Relaxed structures: Cc Cu2SiS3(010) on P63/mmc MoTe2(0001)

3 cells of Cu2SiS3(010) on 10 of MoTe2(0001), with [001] along [1-100]; the film is strained by −0.4% and −2.5% in the plane and +1.0% along its normal. The learned potential PET-MAD placed the film on the substrate, for up to three pairs of terminations. DFT then relaxed up to 6 Å on each side of the interface, with the rest of the substrate held and the rest of the film rigid, and the same atoms of each slab alone.

The interface (48 Cu, 40 Mo, 72 S, 24 Si and 80 Te atoms), relaxed in r2SCAN+rVV10:
264
Lattice="0 6.1415 0 -17.7291 0 0 0 0 64" pbc="T T F"
Te -15.961 1.024 7.369
Te -12.415 1.024 7.369
Te -8.87 1.024 7.369
Te -5.324 1.024 7.369
Te -1.778 1.024 7.369
Te -14.188 4.094 7.369
Te -10.642 4.094 7.369
Te -7.097 4.094 7.369
Te -3.551 4.094 7.369
Te -0.005 4.094 7.369
Mo -14.19 2.048 9.159
Mo -10.644 2.048 9.159
Mo -7.099 2.048 9.159
Mo -3.553 2.048 9.159
Mo -0.007 2.048 9.159
Mo -15.963 5.119 9.159
Mo -12.417 5.119 9.159
Mo -8.871 5.119 9.159
Mo -5.326 5.119 9.159
Mo -1.78 5.119 9.159
Te -15.962 1.024 10.953
Te -12.416 1.024 10.953
Te -8.87 1.024 10.953
Te -5.325 1.024 10.953
Te -1.779 1.024 10.953
Te -14.189 4.094 10.953
Te -10.643 4.094 10.953
Te -7.098 4.094 10.953
Te -3.552 4.094 10.953
Te -0.006 4.094 10.953
Te -14.183 2.047 14.431
Te -10.637 2.047 14.431
Te -7.092 2.047 14.431
Te -3.546 2.047 14.431
Te 0 2.047 14.431
Te -15.956 5.118 14.431
Te -12.41 5.118 14.431
Te -8.865 5.118 14.431
Te -5.319 5.118 14.431
Te -1.773 5.118 14.431
Mo -15.956 1.024 16.226
Mo -12.41 1.024 16.226
Mo -8.865 1.024 16.226
Mo -5.319 1.024 16.226
Mo -1.773 1.024 16.226
Mo -14.183 4.094 16.226
Mo -10.637 4.094 16.226
Mo -7.092 4.094 16.226
Mo -3.546 4.094 16.226
Mo 0 4.094 16.226
Te -14.183 2.047 18.021
Te -10.637 2.047 18.021
Te -7.092 2.047 18.021
Te -3.546 2.047 18.021
Te 0 2.047 18.021
Te -15.956 5.118 18.021
Te -12.41 5.118 18.021
Te -8.865 5.118 18.021
Te -5.319 5.118 18.021
Te -1.773 5.118 18.021
Te -15.956 1.024 21.55
Te -12.41 1.024 21.55
Te -8.865 1.024 21.55
Te -5.319 1.024 21.55
Te -1.773 1.024 21.55
Te -14.183 4.094 21.55
Te -10.637 4.094 21.55
Te -7.092 4.094 21.55
Te -3.546 4.094 21.55
Te 0 4.094 21.55
Mo -14.183 2.047 23.346
Mo -10.637 2.047 23.346
Mo -7.092 2.047 23.346
Mo -3.546 2.047 23.346
Mo 0 2.047 23.346
Mo -15.956 5.118 23.346
Mo -12.41 5.118 23.346
Mo -8.865 5.118 23.346
Mo -5.319 5.118 23.346
Mo -1.773 5.118 23.346
Te -15.956 1.024 25.141
Te -12.41 1.024 25.141
Te -8.865 1.024 25.141
Te -5.319 1.024 25.141
Te -1.773 1.024 25.141
Te -14.183 4.094 25.141
Te -10.637 4.094 25.141
Te -7.092 4.094 25.141
Te -3.546 4.094 25.141
Te 0 4.094 25.141
Te -14.169 2.046 28.579
Te -3.566 2.04 28.623
Te -0.015 2.042 28.565
Te -10.623 2.053 28.624
Te -15.959 5.112 28.566
Te -12.393 5.123 28.597
Te -8.855 5.123 28.648
Te -5.333 5.119 28.641
Te -1.79 5.105 28.595
Te -7.091 2.05 28.654
Mo -15.968 1.026 30.348
Mo -12.408 1.023 30.396
Mo -8.871 1.035 30.439
Mo -5.319 1.015 30.443
Mo -1.761 1.015 30.381
Mo -17.724 4.08 30.368
Mo -14.185 4.103 30.364
Mo -10.65 4.097 30.418
Mo -3.549 4.092 30.412
Mo -7.086 4.094 30.45
Te -14.209 2.051 32.139
Te -15.956 5.135 32.142
Te -17.719 2.039 32.169
Te -7.093 2.041 32.24
Te -3.506 2.039 32.188
Te -10.662 2.058 32.22
Te -12.443 5.119 32.19
Te -8.882 5.12 32.211
Te -5.302 5.11 32.245
Te -1.747 5.104 32.169
S -10.794 5.986 35.43
S -4.927 1.887 35.467
S -16.726 3.905 35.454
S -1.991 0.076 35.612
S -7.877 4.15 35.611
S -13.791 2.115 35.668
Cu -12.772 0.275 36.331
Cu -6.91 2.316 36.346
Cu -0.983 4.382 36.317
Si -3.902 0.333 36.38
Si -15.714 2.363 36.406
Si -9.79 4.426 36.365
Cu -10.073 0.633 37.422
Cu -4.16 2.684 37.435
Cu -15.975 4.712 37.428
S -16.636 0.839 37.514
S -10.699 2.917 37.505
S -4.806 4.956 37.511
Cu -1.194 0.833 37.621
Cu -7.091 4.914 37.619
Cu -12.978 2.885 37.659
S -7.817 0.934 37.82
S -1.901 3.002 37.804
S -13.716 5.045 37.807
Cu -16.017 1.867 39.434
Cu -10.103 3.922 39.445
Cu -4.195 5.966 39.443
Si -7.001 1.838 39.517
S -4.913 1.978 39.523
Si -1.093 3.887 39.514
S -16.734 4.022 39.523
Si -12.911 5.935 39.516
S -10.823 6.076 39.517
S -13.705 1.856 39.617
S -7.792 3.901 39.612
S -1.884 5.951 39.612
S -7.803 0.821 41.301
S -1.893 2.868 41.301
S -13.713 4.915 41.301
Si -1.087 0.818 41.416
Cu -10.082 0.873 41.447
S -16.735 0.952 41.404
Si -12.906 2.866 41.416
Cu -4.172 2.92 41.447
S -10.826 2.999 41.404
Si -6.996 4.913 41.416
Cu -15.991 4.968 41.447
S -4.916 5.046 41.404
S -13.728 1.989 43.127
S -7.818 4.036 43.127
S -1.909 6.083 43.127
Cu -7.129 1.892 43.193
Cu -1.219 3.939 43.193
Cu -13.039 5.987 43.193
Cu -15.996 1.89 43.322
Cu -10.087 3.937 43.322
Cu -4.177 5.984 43.322
S -4.862 1.986 43.389
S -16.681 4.034 43.389
S -10.771 6.081 43.389
Si -9.948 0.818 45.099
Cu -1.22 0.873 45.069
S -7.868 0.955 45.112
Cu -13.04 2.921 45.069
Si -4.039 2.865 45.099
S -1.959 3.002 45.112
Si -15.858 4.913 45.099
S -13.778 5.049 45.112
Cu -7.13 4.968 45.069
S -16.669 0.818 45.216
S -10.76 2.865 45.216
S -4.85 4.913 45.216
S -4.848 1.844 46.889
S -16.668 3.892 46.889
S -10.758 5.939 46.889
Si -15.861 1.842 47.004
Cu -7.127 1.897 47.035
S -13.781 1.976 46.992
Si -9.951 3.889 47.004
Cu -1.217 3.944 47.035
S -7.871 4.023 46.992
Si -4.041 5.936 47.004
Cu -13.037 5.991 47.035
S -1.961 6.07 46.992
S -16.683 0.965 48.715
S -10.773 3.012 48.715
S -4.863 5.059 48.715
Cu -10.084 0.869 48.781
Cu -4.174 2.916 48.781
Cu -15.993 4.963 48.781
Cu -1.222 0.866 48.91
Cu -13.042 2.913 48.91
Cu -7.132 4.961 48.91
S -7.817 0.963 48.977
S -1.907 3.01 48.977
S -13.726 5.057 48.977
Si -6.993 1.842 50.686
Cu -15.994 1.897 50.656
S -4.913 1.978 50.7
Cu -10.085 3.944 50.656
Si -1.084 3.889 50.686
S -16.733 4.026 50.7
Si -12.903 5.936 50.686
Cu -4.175 5.991 50.656
S -10.823 6.073 50.7
S -13.715 1.842 50.803
S -7.805 3.889 50.803
S -1.895 5.936 50.803
S -7.789 0.829 52.491
S -1.879 2.876 52.491
S -13.698 4.923 52.491
Si -1.101 0.81 52.603
Cu -10.078 0.859 52.634
S -16.741 0.954 52.58
Si -12.92 2.857 52.603
Cu -4.169 2.906 52.634
S -10.831 3.001 52.58
Si -7.011 4.905 52.603
Cu -15.988 4.954 52.634
S -4.922 5.048 52.58
S -13.739 1.958 54.294
S -7.83 4.005 54.294
S -1.92 6.052 54.294
Cu -7.121 1.831 54.491
Cu -1.211 3.879 54.491
Cu -13.03 5.926 54.491
S -4.811 1.928 54.571
S -16.631 3.975 54.571
S -10.721 6.022 54.571
Cu -16.025 1.67 54.654
Cu -10.115 3.718 54.654
Cu -4.205 5.765 54.654
Si -9.799 1.337 55.75
Cu -0.937 1.295 55.713
Cu -12.757 3.343 55.713
Si -3.889 3.385 55.75
Si -15.708 5.432 55.75
Cu -6.847 5.39 55.713
S -7.898 1.035 56.493
S -1.988 3.082 56.493
S -13.808 5.13 56.493
S -16.708 0.849 56.661
S -10.798 2.896 56.661
S -4.889 4.943 56.661

The strained slab of Cc Cu2SiS3(010) alone (48 Cu, 72 S and 24 Si atoms), relaxed in r2SCAN+rVV10:
144
Lattice="0 6.1415 0 -17.7291 0 0 0 0 34.56" pbc="T T F"
S -4.891 1.892 6.663
S -16.711 3.939 6.663
S -10.801 5.987 6.663
S -1.974 0.046 6.834
S -13.793 2.093 6.835
S -7.883 4.14 6.833
Cu -12.77 0.284 7.592
Si -3.885 0.33 7.584
Cu -6.86 2.331 7.592
Si -15.705 2.377 7.584
Si -9.794 4.425 7.584
Cu -0.951 4.378 7.592
Cu -10.082 0.65 8.653
S -16.619 0.884 8.741
Cu -4.173 2.697 8.654
S -10.709 2.932 8.741
Cu -15.992 4.744 8.653
S -4.8 4.979 8.741
Cu -1.182 0.826 8.84
Cu -13 2.873 8.841
Cu -7.092 4.92 8.839
S -7.814 0.945 9.042
S -1.905 2.991 9.042
S -13.724 5.039 9.042
Si -6.997 1.839 10.743
Cu -16.003 1.88 10.682
S -4.909 1.985 10.745
Cu -10.093 3.927 10.682
Si -1.087 3.886 10.743
S -16.729 4.032 10.745
Si -12.907 5.934 10.743
Cu -4.183 5.974 10.682
S -10.819 6.08 10.745
S -13.695 1.857 10.838
S -7.785 3.905 10.838
S -1.876 5.952 10.839
S -7.796 0.823 12.529
S -1.886 2.87 12.529
S -13.706 4.917 12.529
Si -1.079 0.82 12.644
S -16.728 0.954 12.632
Si -12.899 2.868 12.644
S -10.819 3.001 12.632
Si -6.989 4.915 12.644
S -4.909 5.048 12.632
Cu -10.075 0.875 12.675
Cu -4.165 2.922 12.675
Cu -15.984 4.97 12.675
Cu -7.122 1.894 14.421
S -13.721 1.991 14.354
Cu -1.212 3.941 14.421
S -7.811 4.038 14.354
Cu -13.031 5.989 14.421
S -1.901 6.085 14.354
Cu -15.989 1.892 14.55
Cu -10.08 3.939 14.55
Cu -4.17 5.986 14.55
S -4.855 1.989 14.617
S -16.674 4.036 14.617
S -10.764 6.083 14.617
Si -9.941 0.82 16.326
Cu -1.213 0.875 16.296
S -7.861 0.957 16.339
Cu -13.032 2.923 16.296
Si -4.032 2.868 16.326
S -1.952 3.004 16.339
Si -15.851 4.915 16.326
Cu -7.123 4.97 16.296
S -13.771 5.051 16.339
S -16.662 0.82 16.443
S -10.753 2.868 16.443
S -4.843 4.915 16.443
S -4.841 1.846 18.116
S -16.66 3.894 18.116
S -10.751 5.941 18.116
Si -15.854 1.844 18.231
S -13.774 1.978 18.22
Si -9.944 3.891 18.231
S -7.864 4.025 18.22
Si -4.034 5.938 18.231
S -1.954 6.072 18.22
Cu -7.12 1.899 18.262
Cu -1.21 3.946 18.262
Cu -13.029 5.993 18.262
S -16.676 0.967 19.942
S -10.766 3.014 19.942
S -4.856 5.061 19.942
Cu -10.077 0.871 20.008
Cu -4.167 2.918 20.008
Cu -15.986 4.965 20.008
Cu -1.215 0.868 20.137
Cu -13.035 2.916 20.137
Cu -7.125 4.963 20.137
S -7.809 0.965 20.204
S -1.9 3.012 20.204
S -13.719 5.059 20.204
Si -6.986 1.844 21.914
Cu -15.987 1.899 21.884
S -4.906 1.98 21.927
Cu -10.078 3.946 21.884
Si -1.077 3.891 21.914
S -16.726 4.027 21.927
Si -12.896 5.938 21.914
Cu -4.168 5.993 21.884
S -10.816 6.075 21.927
S -13.708 1.844 22.031
S -7.798 3.891 22.031
S -1.888 5.938 22.031
S -7.782 0.831 23.718
S -1.872 2.878 23.718
S -13.691 4.925 23.718
Si -1.094 0.812 23.83
S -16.734 0.956 23.807
Si -12.913 2.86 23.83
S -10.824 3.003 23.807
Si -7.004 4.907 23.83
S -4.915 5.05 23.807
Cu -10.071 0.861 23.862
Cu -4.162 2.908 23.862
Cu -15.981 4.956 23.862
S -13.732 1.96 25.521
S -7.822 4.007 25.521
S -1.913 6.054 25.521
Cu -7.114 1.833 25.718
Cu -1.204 3.881 25.718
Cu -13.023 5.928 25.718
S -4.804 1.93 25.799
S -16.624 3.977 25.799
S -10.714 6.024 25.799
Cu -16.018 1.672 25.881
Cu -10.108 3.72 25.881
Cu -4.198 5.767 25.881
Cu -0.93 1.297 26.941
Cu -12.749 3.345 26.941
Cu -6.84 5.392 26.941
Si -9.792 1.339 26.977
Si -3.882 3.387 26.977
Si -15.701 5.434 26.977
S -7.891 1.037 27.721
S -1.981 3.084 27.721
S -13.801 5.132 27.721
S -16.701 0.851 27.888
S -10.791 2.898 27.888
S -4.882 4.945 27.888
